Relaxed structures from a DFT study of Ge on Al's site at the coherent twin boundary on (111) in Al3Sc (Pm-3m); a mirror twin

They can include metastable forms, forms that only their symmetry keeps from distorting, and reference structures, such as a clean host or a free molecule. Many lattices were held, and may come from another functional. Learned potentials proposed many of the starting structures, and made any amorphous part.

A periodic cell with the fault and a point defect at one site (125 Al, 1 Ge and 42 Sc atoms), relaxed in r2SCAN:
168
Lattice="8.668 -5.0045 0 0 10.0089 0 0 0 32.944" pbc="T T T"
Sc 5.78 -3.338 1.237
Al 1.443 -0.833 1.239
Al 4.337 -0.832 1.238
Al 7.222 -0.833 1.239
Al 0 1.664 1.238
Sc 2.891 1.668 1.237
Al 5.779 1.668 1.243
Al 1.446 4.17 1.238
Al 4.335 4.17 1.242
Al 7.224 4.17 1.243
Sc 0 6.673 1.241
Al 2.89 6.672 1.238
Al 4.335 -2.499 3.593
Al 7.218 -2.507 3.603
Sc 0 0 3.609
Al 2.891 0.007 3.603
Sc 5.779 0 3.609
Al 8.665 0.004 3.602
Al 1.442 2.499 3.593
Al 4.339 2.504 3.607
Al 7.216 2.506 3.615
Sc 2.887 5.006 3.604
Al 5.779 4.999 3.607
Al 1.44 7.508 3.602
Al 7.224 0.835 5.948
Al 2.866 3.325 5.912
Al 1.436 5.844 5.95
Al 4.332 5.864 5.912
Al 0 8.34 5.948
Sc 2.893 -1.669 5.969
Al 5.781 -1.67 5.957
Al 1.447 0.833 5.957
Al 4.336 0.836 5.955
Sc 0.003 3.334 5.969
Sc 5.752 3.352 6.043
Al 7.223 5.835 5.955
Al 1.383 -0.775 8.291
Al 4.413 -0.804 8.291
Al 7.141 -0.81 8.291
Al 5.801 1.522 8.291
Al 0.013 1.584 8.291
Sc 2.923 1.711 8.291
Sc 8.656 1.675 8.291
Al 1.496 4.234 8.291
Al 7.36 4.224 8.291
Ge 4.173 4.263 8.291
Al 2.86 6.596 8.291
Sc 5.758 6.622 8.291
Sc 5.752 3.352 10.539
Sc 2.893 -1.669 10.612
Al 5.781 -1.67 10.625
Al 1.447 0.833 10.625
Al 4.336 0.836 10.626
Al 7.224 0.835 10.634
Sc 0.003 3.334 10.612
Al 1.436 5.844 10.632
Al 7.223 5.835 10.626
Al 0 8.34 10.634
Al 2.866 3.325 10.67
Al 4.332 5.864 10.67
Al 4.335 -2.499 12.989
Al 7.218 -2.507 12.979
Sc 0 0 12.973
Al 2.891 0.007 12.979
Sc 5.779 0 12.973
Al 8.665 0.004 12.98
Al 1.442 2.499 12.989
Al 4.339 2.504 12.975
Al 7.216 2.506 12.967
Sc 2.887 5.006 12.978
Al 5.779 4.999 12.975
Al 1.44 7.508 12.98
Sc 5.78 -3.338 15.345
Al 1.443 -0.833 15.342
Al 4.337 -0.832 15.344
Al 7.222 -0.833 15.342
Al 0 1.664 15.344
Sc 2.891 1.668 15.345
Al 5.779 1.668 15.339
Al 1.446 4.17 15.344
Al 4.335 4.17 15.34
Al 7.224 4.17 15.339
Sc 0 6.673 15.341
Al 2.89 6.672 15.344
Al 7.225 -4.171 17.704
Sc 2.89 -1.669 17.702
Al 5.78 -1.668 17.704
Al 1.445 0.833 17.704
Al 4.336 0.833 17.704
Al 7.224 0.833 17.702
Sc 0.001 3.336 17.702
Al 2.89 3.336 17.704
Sc 5.78 3.336 17.698
Al 1.446 5.838 17.704
Al 4.334 5.838 17.704
Al 0.001 8.341 17.702
Al 4.334 -2.502 20.065
Al 7.226 -2.502 20.065
Sc 0.002 -0.001 20.072
Al 2.891 -0.003 20.065
Sc 5.781 -0.001 20.072
Al 1.445 2.502 20.065
Al 4.337 2.502 20.064
Al 7.223 2.502 20.064
Al 0.002 5.002 20.065
Sc 2.891 5.004 20.072
Al 5.78 5.002 20.064
Al 1.448 7.507 20.065
Sc 5.781 -3.338 22.435
Al 1.449 -0.836 22.417
Al 4.334 -0.836 22.417
Al 7.227 -0.836 22.417
Al 0.002 1.669 22.417
Sc 2.892 1.667 22.435
Al 5.781 1.669 22.417
Al 1.445 4.168 22.417
Al 4.338 4.168 22.417
Al 7.224 4.168 22.417
Sc 0.002 6.671 22.434
Al 2.891 6.674 22.417
Al 7.299 -4.214 24.763
Sc 2.892 -1.669 24.763
Al 5.781 -1.583 24.763
Al 1.372 0.79 24.763
Al 4.41 0.79 24.763
Al 7.152 0.79 24.763
Sc 0.002 3.335 24.763
Sc 5.781 3.335 24.763
Al 2.891 3.42 24.763
Al 1.52 5.795 24.763
Al 4.262 5.795 24.763
Al 0.002 8.425 24.763
Sc 5.781 -3.338 27.091
Al 1.449 -0.836 27.109
Al 4.334 -0.836 27.108
Al 7.227 -0.836 27.109
Al 0.002 1.669 27.108
Sc 2.892 1.667 27.091
Al 5.781 1.669 27.108
Al 1.445 4.168 27.108
Al 4.338 4.168 27.108
Al 7.224 4.168 27.108
Sc 0.002 6.671 27.092
Al 2.891 6.674 27.108
Al 4.334 -2.502 29.461
Al 7.226 -2.502 29.461
Sc 0.002 -0.001 29.454
Al 2.891 -0.003 29.461
Sc 5.781 -0.001 29.454
Al 1.445 2.502 29.461
Al 4.337 2.502 29.462
Al 7.223 2.502 29.462
Al 0.002 5.002 29.461
Sc 2.891 5.004 29.454
Al 5.78 5.002 29.462
Al 1.448 7.507 29.461
Al 7.225 -4.171 31.822
Sc 2.89 -1.669 31.824
Al 5.78 -1.668 31.822
Al 1.445 0.833 31.822
Al 4.336 0.833 31.822
Al 7.224 0.833 31.823
Sc 0.001 3.336 31.824
Al 2.89 3.336 31.822
Sc 5.78 3.336 31.828
Al 1.446 5.838 31.822
Al 4.334 5.838 31.822
Al 0.001 8.341 31.823

A periodic cell with the fault and a point defect at one site (125 Al, 1 Ge and 42 Sc atoms), relaxed in r2SCAN:
168
Lattice="8.668 -5.0045 0 0 10.0089 0 0 0 32.944" pbc="T T T"
Sc 5.788 -3.334 1.237
Al 1.448 -0.827 1.239
Al 4.347 -0.83 1.232
Al 7.234 -0.832 1.239
Al 0.008 1.668 1.239
Sc 2.9 1.674 1.231
Al 5.789 1.673 1.237
Al 1.454 4.18 1.232
Al 4.343 4.177 1.237
Al 7.239 4.179 1.246
Sc 0.007 6.679 1.237
Al 2.896 6.681 1.239
Al 4.342 -2.499 3.603
Al 7.231 -2.502 3.599
Sc 0.029 0.017 3.646
Al 2.918 0 3.565
Sc 5.789 0.001 3.602
Al 1.459 2.527 3.565
Al 4.337 2.504 3.598
Al 7.231 2.506 3.596
Al 0.007 5.01 3.603
Sc 2.895 5.013 3.602
Al 5.786 5.009 3.596
Al 1.448 7.513 3.599
Al 5.779 -1.67 5.947
Ge 1.464 0.845 5.935
Al 4.375 0.837 5.94
Al 7.235 0.821 5.947
Al 2.912 3.37 5.94
Al 1.444 5.84 5.947
Al 4.328 5.855 5.947
Sc 2.864 -1.623 5.965
Sc 0.026 3.292 5.965
Sc 5.778 3.336 5.965
Al 8.645 3.3 5.953
Al 7.18 5.837 5.953
Al 8.642 -3.435 8.319
Al 4.401 -0.792 8.288
Al 7.145 -0.795 8.284
Al 5.771 1.576 8.291
Sc 2.86 1.651 8.251
Sc 8.665 1.662 8.292
Al 1.514 4.208 8.288
Al 4.25 4.21 8.291
Al 7.292 4.21 8.289
Al 2.885 6.585 8.284
Sc 5.772 6.673 8.292
Al 1.346 9.201 8.319
Al 5.767 -1.672 10.637
Sc 8.656 -1.672 10.618
Al 1.44 0.831 10.63
Al 4.319 0.831 10.624
Al 7.215 0.831 10.635
Al 2.879 3.325 10.624
Sc 5.771 3.332 10.612
Al 8.659 3.323 10.643
Al 1.435 5.83 10.637
Al 4.327 5.833 10.635
Al 7.208 5.838 10.643
Sc 2.88 8.332 10.618
Al 7.213 -2.507 12.987
Al 2.88 -0.004 12.985
Sc 5.769 -0.004 12.976
Al 8.659 -0.004 12.986
Al 1.437 2.496 12.985
Al 4.322 2.495 12.981
Al 7.214 2.496 12.986
Sc 2.881 4.998 12.976
Al 5.769 5 12.986
Sc 8.659 5 12.979
Al 1.435 7.5 12.987
Al 4.326 7.501 12.986
Al 8.66 -3.342 15.345
Al 4.328 -0.838 15.345
Al 7.214 -0.838 15.346
Sc 2.882 1.664 15.347
Al 5.77 1.662 15.346
Sc 8.66 1.664 15.348
Al 1.438 4.167 15.345
Al 4.324 4.166 15.346
Al 7.217 4.167 15.346
Al 2.882 6.666 15.346
Sc 5.771 6.668 15.348
Al 1.436 9.171 15.345
Al 5.773 -1.67 17.706
Sc 8.662 -1.671 17.703
Al 1.438 0.83 17.706
Al 4.33 0.83 17.706
Al 7.217 0.83 17.706
Al 2.884 3.335 17.706
Sc 5.773 3.333 17.704
Al 8.663 3.335 17.706
Al 1.44 5.835 17.706
Al 4.327 5.835 17.706
Al 7.219 5.835 17.706
Sc 2.884 8.338 17.703
Al 7.223 -2.503 20.066
Al 2.887 -0.004 20.066
Sc 5.776 -0.001 20.074
Al 8.665 -0.003 20.066
Al 1.44 2.502 20.066
Al 4.334 2.502 20.067
Al 7.219 2.502 20.066
Sc 2.887 5.003 20.074
Al 5.776 5.001 20.066
Sc 8.666 5.003 20.074
Al 1.444 7.506 20.066
Al 4.33 7.506 20.066
Sc 5.779 -3.336 22.436
Al 1.447 -0.835 22.418
Al 4.333 -0.835 22.418
Al 7.225 -0.835 22.418
Al 0 1.67 22.418
Sc 2.89 1.668 22.436
Al 5.779 1.67 22.418
Al 1.443 4.17 22.418
Al 4.336 4.169 22.418
Al 7.222 4.17 22.418
Sc 0.001 6.673 22.436
Al 2.89 6.675 22.418
Al 7.3 -4.212 24.763
Sc 2.892 -1.666 24.763
Al 5.781 -1.581 24.763
Al 1.373 0.793 24.763
Al 4.412 0.793 24.763
Al 7.152 0.793 24.764
Sc 0.003 3.338 24.763
Sc 5.782 3.338 24.763
Al 2.892 3.424 24.763
Al 1.522 5.797 24.763
Al 4.262 5.797 24.764
Al 0.003 8.428 24.763
Sc 5.784 -3.333 27.09
Al 1.451 -0.832 27.108
Al 4.338 -0.832 27.108
Al 7.23 -0.832 27.108
Al 0.005 1.673 27.108
Sc 2.895 1.671 27.089
Al 5.784 1.673 27.108
Al 1.448 4.173 27.108
Al 4.341 4.172 27.108
Al 7.227 4.172 27.108
Sc 0.005 6.676 27.09
Al 2.895 6.677 27.108
Al 4.339 -2.497 29.459
Al 7.232 -2.497 29.46
Sc 0.007 0.004 29.453
Al 2.897 0.002 29.459
Sc 5.786 0.004 29.452
Al 1.45 2.508 29.459
Al 4.343 2.507 29.459
Al 7.228 2.507 29.46
Al 0.007 5.006 29.459
Sc 2.896 5.009 29.452
Al 5.786 5.006 29.46
Al 1.453 7.512 29.46
Al 7.234 -4.167 31.822
Sc 2.898 -1.663 31.824
Al 5.788 -1.664 31.819
Al 1.451 0.838 31.821
Al 4.344 0.838 31.819
Al 7.23 0.839 31.821
Sc 0.008 3.341 31.824
Al 2.898 3.343 31.819
Sc 5.788 3.342 31.826
Al 1.453 5.845 31.819
Al 4.341 5.842 31.821
Al 0.008 8.348 31.822

A periodic cell with the fault and a point defect at one site (125 Al, 1 Ge and 42 Sc atoms), relaxed in r2SCAN:
168
Lattice="8.668 -5.0045 0 0 10.0089 0 0 0 32.944" pbc="T T T"
Sc 5.781 -3.33 1.231
Al 1.449 -0.829 1.235
Al 4.337 -0.828 1.238
Al 7.227 -0.832 1.242
Al 0.006 1.669 1.235
Al 5.805 1.663 1.203
Al 1.451 4.17 1.238
Al 4.342 4.196 1.203
Al 7.227 4.173 1.236
Sc 0.007 6.672 1.231
Al 2.893 6.675 1.242
Sc 2.916 1.683 1.276
Al 4.335 -2.503 3.594
Al 7.214 -2.489 3.594
Sc -0.001 0 3.602
Al 2.866 -0.034 3.602
Sc 5.752 0.045 3.602
Al 1.403 2.499 3.602
Ge 4.331 2.5 3.594
Al 7.267 2.504 3.586
Al 0 5.005 3.594
Sc 2.915 4.959 3.602
Al 5.802 5.041 3.586
Al 1.452 7.492 3.594
Al 5.775 -1.673 5.939
Al 1.444 0.834 5.945
Al 7.221 0.837 5.942
Sc 5.752 3.321 5.911
Al 8.662 3.332 5.946
Al 1.438 5.838 5.939
Al 4.335 5.835 5.942
Al 7.217 5.835 5.946
Sc 8.662 -1.667 5.966
Al 4.322 0.812 5.977
Al 2.864 3.337 5.977
Sc 2.887 8.335 5.966
Al 8.66 -3.428 8.29
Al 4.404 -0.795 8.294
Al 7.142 -0.789 8.287
Al 5.775 1.589 8.289
Sc 2.882 1.664 8.293
Sc 8.665 1.666 8.288
Al 1.514 4.212 8.294
Al 4.264 4.206 8.289
Al 7.282 4.204 8.281
Al 2.888 6.58 8.287
Sc 5.775 6.671 8.288
Al 1.361 9.214 8.29
Al 5.774 -1.672 10.636
Sc 8.663 -1.671 10.614
Al 1.441 0.832 10.637
Al 4.328 0.833 10.637
Al 7.221 0.832 10.634
Al 2.885 3.332 10.637
Sc 5.775 3.334 10.621
Al 8.663 3.331 10.635
Al 1.439 5.837 10.636
Al 4.331 5.838 10.634
Al 7.217 5.837 10.635
Sc 2.884 8.338 10.614
Al 7.219 -2.505 12.986
Al 2.885 -0.001 12.987
Sc 5.775 -0.001 12.979
Al 8.665 -0.001 12.986
Al 1.442 2.499 12.987
Al 4.329 2.499 12.988
Al 7.222 2.499 12.988
Sc 2.886 5.002 12.979
Al 5.775 5.005 12.988
Sc 8.664 5.002 12.979
Al 1.44 7.504 12.986
Al 4.331 7.504 12.986
Al 8.665 -3.339 15.346
Al 4.333 -0.835 15.347
Al 7.22 -0.835 15.347
Sc 2.887 1.667 15.35
Al 5.776 1.665 15.347
Sc 8.666 1.666 15.35
Al 1.443 4.17 15.347
Al 4.33 4.17 15.347
Al 7.222 4.17 15.347
Al 2.887 6.67 15.347
Sc 5.776 6.672 15.35
Al 1.441 9.174 15.346
Al 5.777 -1.668 17.707
Sc 8.667 -1.669 17.705
Al 1.442 0.833 17.707
Al 4.334 0.833 17.707
Al 7.221 0.833 17.707
Al 2.888 3.337 17.707
Sc 5.778 3.336 17.705
Al 8.667 3.337 17.707
Al 1.445 5.837 17.707
Al 4.331 5.837 17.707
Al 7.223 5.837 17.707
Sc 2.888 8.34 17.705
Al 4.332 -2.501 20.068
Al 7.225 -2.501 20.068
Sc 0 0 20.074
Al 2.889 -0.002 20.067
Sc 5.778 0 20.075
Al 1.443 2.503 20.067
Al 4.336 2.503 20.068
Al 7.221 2.503 20.068
Al 0 5.002 20.068
Sc 2.889 5.004 20.075
Al 5.779 5.002 20.068
Al 1.446 7.507 20.068
Sc 5.78 -3.336 22.437
Al 1.447 -0.834 22.419
Al 4.333 -0.835 22.419
Al 7.226 -0.834 22.419
Al 0.001 1.67 22.419
Sc 2.891 1.669 22.437
Al 5.78 1.67 22.419
Al 1.444 4.17 22.419
Al 4.337 4.17 22.419
Al 7.223 4.17 22.419
Sc 0.001 6.673 22.437
Al 2.89 6.675 22.419
Al 7.3 -4.212 24.763
Sc 2.891 -1.667 24.763
Al 5.781 -1.581 24.763
Al 1.372 0.792 24.764
Al 4.41 0.793 24.763
Al 7.151 0.792 24.763
Sc 0.002 3.338 24.763
Sc 5.781 3.338 24.763
Al 2.892 3.423 24.763
Al 1.521 5.797 24.763
Al 4.262 5.797 24.763
Al 0.002 8.428 24.763
Sc 5.782 -3.334 27.088
Al 1.45 -0.833 27.108
Al 4.336 -0.833 27.108
Al 7.229 -0.833 27.107
Al 0.004 1.672 27.108
Sc 2.893 1.67 27.091
Al 5.782 1.672 27.107
Al 1.447 4.171 27.108
Al 4.339 4.172 27.107
Al 7.226 4.172 27.108
Sc 0.003 6.674 27.088
Al 2.893 6.677 27.107
Al 4.335 -2.497 29.458
Al 7.23 -2.499 29.46
Sc 0.005 0.003 29.455
Al 2.894 0.002 29.461
Sc 5.783 0.003 29.452
Al 1.449 2.505 29.461
Al 4.34 2.505 29.46
Al 7.227 2.505 29.458
Al 0.006 5.003 29.458
Sc 2.894 5.007 29.452
Al 5.783 5.006 29.458
Al 1.451 7.511 29.46
Al 7.232 -4.167 31.82
Sc 2.893 -1.664 31.825
Al 5.782 -1.659 31.822
Al 1.454 0.839 31.829
Al 4.336 0.839 31.821
Al 7.231 0.834 31.815
Sc 0.006 3.337 31.825
Al 2.895 3.336 31.821
Sc 5.786 3.34 31.82
Al 1.454 5.837 31.822
Al 4.338 5.845 31.815
Al 0.007 8.346 31.82

A periodic cell with the fault and a point defect at one site (125 Al, 1 Ge and 42 Sc atoms), relaxed in r2SCAN:
168
Lattice="8.668 -5.0045 0 0 10.0089 0 0 0 32.944" pbc="T T T"
Al 1.484 -0.83 1.229
Al 4.344 -0.847 1.234
Al 7.223 -0.833 1.234
Al 5.757 1.633 1.24
Al 0.023 1.7 1.229
Sc 2.89 1.669 1.232
Sc 8.642 1.713 1.232
Al 1.439 4.186 1.234
Al 4.293 4.169 1.24
Ge 7.228 4.173 1.235
Sc 5.805 6.628 1.232
Al 2.89 6.672 1.234
Al 7.216 -2.51 3.593
Al 2.879 -0.003 3.595
Sc 5.772 -0.009 3.603
Al 8.66 -0.004 3.589
Al 1.437 2.495 3.595
Al 4.328 2.499 3.594
Al 7.212 2.476 3.627
Sc 2.878 5.003 3.603
Al 5.75 5.008 3.627
Sc 8.639 4.988 3.562
Al 1.434 7.504 3.593
Al 4.326 7.502 3.589
Al 5.768 -1.681 5.945
Al 1.429 0.825 5.937
Al 4.319 0.827 5.947
Al 2.876 3.327 5.947
Al 8.656 3.331 5.946
Al 1.429 5.836 5.945
Al 7.213 5.831 5.946
Sc 8.657 -1.677 5.963
Al 7.213 0.825 5.951
Sc 5.765 3.328 5.968
Al 4.321 5.834 5.951
Sc 2.877 8.336 5.963
Al 8.654 -3.431 8.29
Al 4.394 -0.799 8.291
Al 7.135 -0.801 8.293
Al 5.765 1.573 8.293
Sc 2.874 1.659 8.288
Sc 8.653 1.659 8.292
Al 1.505 4.205 8.291
Al 4.245 4.206 8.293
Al 7.285 4.206 8.292
Al 2.874 6.58 8.293
Sc 5.763 6.665 8.292
Al 1.356 9.21 8.29
Al 5.765 -1.678 10.637
Sc 8.653 -1.677 10.618
Al 1.433 0.827 10.635
Al 4.317 0.827 10.636
Al 7.212 0.827 10.637
Al 2.875 3.325 10.636
Sc 5.764 3.328 10.618
Al 8.654 3.326 10.636
Al 1.429 5.831 10.637
Al 4.322 5.832 10.637
Al 7.208 5.832 10.636
Sc 2.875 8.332 10.618
Al 7.21 -2.51 12.988
Al 2.878 -0.004 12.988
Sc 5.766 -0.007 12.981
Al 8.656 -0.005 12.988
Al 1.435 2.494 12.988
Al 4.321 2.495 12.988
Al 7.214 2.495 12.987
Sc 2.877 4.997 12.981
Al 5.767 5 12.987
Sc 8.656 4.998 12.98
Al 1.432 7.499 12.988
Al 4.324 7.499 12.988
Al 8.661 -3.342 15.348
Al 4.328 -0.838 15.348
Al 7.215 -0.837 15.348
Al 5.772 1.663 15.348
Sc 8.66 1.664 15.35
Al 1.439 4.167 15.348
Al 4.326 4.167 15.348
Al 7.218 4.167 15.348
Al 2.882 6.667 15.348
Sc 5.771 6.668 15.35
Al 1.437 9.172 15.348
Sc 2.882 1.664 15.35
Al 7.224 -4.171 17.707
Al 5.778 -1.667 17.708
Sc 8.667 -1.669 17.705
Al 1.443 0.833 17.708
Al 4.334 0.833 17.708
Al 7.221 0.833 17.708
Al 2.889 3.337 17.708
Sc 5.778 3.336 17.705
Al 1.445 5.838 17.708
Al 4.332 5.837 17.708
Al -0.001 8.342 17.707
Sc 2.888 8.34 17.705
Al 4.338 -2.498 20.067
Al 7.231 -2.498 20.068
Sc 0.006 0.003 20.075
Al 2.895 0.001 20.067
Sc 5.785 0.004 20.075
Al 1.449 2.506 20.067
Al 4.341 2.507 20.067
Al 7.227 2.507 20.068
Al 0.006 5.006 20.067
Sc 2.896 5.008 20.075
Al 5.785 5.006 20.068
Al 1.452 7.511 20.068
Sc 5.79 -3.33 22.436
Al 1.456 -0.829 22.418
Al 4.342 -0.829 22.418
Al 7.235 -0.829 22.418
Al 0.011 1.676 22.418
Sc 2.901 1.675 22.436
Al 5.789 1.676 22.419
Al 1.453 4.175 22.418
Al 4.346 4.176 22.419
Al 7.231 4.175 22.418
Sc 0.011 6.679 22.436
Al 2.9 6.68 22.418
Al 7.311 -4.206 24.761
Sc 2.904 -1.66 24.762
Al 5.792 -1.574 24.761
Al 1.384 0.799 24.763
Al 4.421 0.799 24.763
Al 7.162 0.799 24.762
Sc 0.014 3.345 24.762
Sc 5.793 3.344 24.763
Al 2.903 3.429 24.763
Al 1.533 5.803 24.761
Al 4.273 5.803 24.762
Al 0.014 8.435 24.761
Sc 5.793 -3.328 27.087
Al 1.461 -0.827 27.104
Al 4.346 -0.826 27.107
Al 7.238 -0.825 27.104
Al 0.014 1.679 27.104
Sc 2.905 1.677 27.091
Al 5.793 1.68 27.108
Al 1.458 4.177 27.107
Al 4.351 4.177 27.108
Al 7.236 4.177 27.107
Sc 0.015 6.681 27.087
Al 2.905 6.681 27.104
Sc 0.016 0.009 29.447
Al 4.349 -2.498 29.459
Al 7.238 -2.49 29.453
Al 2.904 0.007 29.457
Sc 5.79 0.009 29.452
Al 1.458 2.512 29.457
Al 4.355 2.514 29.467
Al 7.231 2.513 29.459
Al 0.011 5.015 29.459
Sc 2.903 5.01 29.452
Al 5.792 5.006 29.459
Al 1.462 7.513 29.453
Al 7.239 -4.144 31.785
Sc 2.901 -1.665 31.819
Al 5.788 -1.66 31.824
Al 1.45 0.837 31.819
Al 4.346 0.84 31.818
Al 7.229 0.841 31.82
Sc 0.008 3.345 31.819
Al 2.901 3.343 31.818
Al 1.456 5.843 31.824
Al 4.342 5.84 31.82
Al 0.03 8.341 31.785
Sc 5.81 3.354 31.864
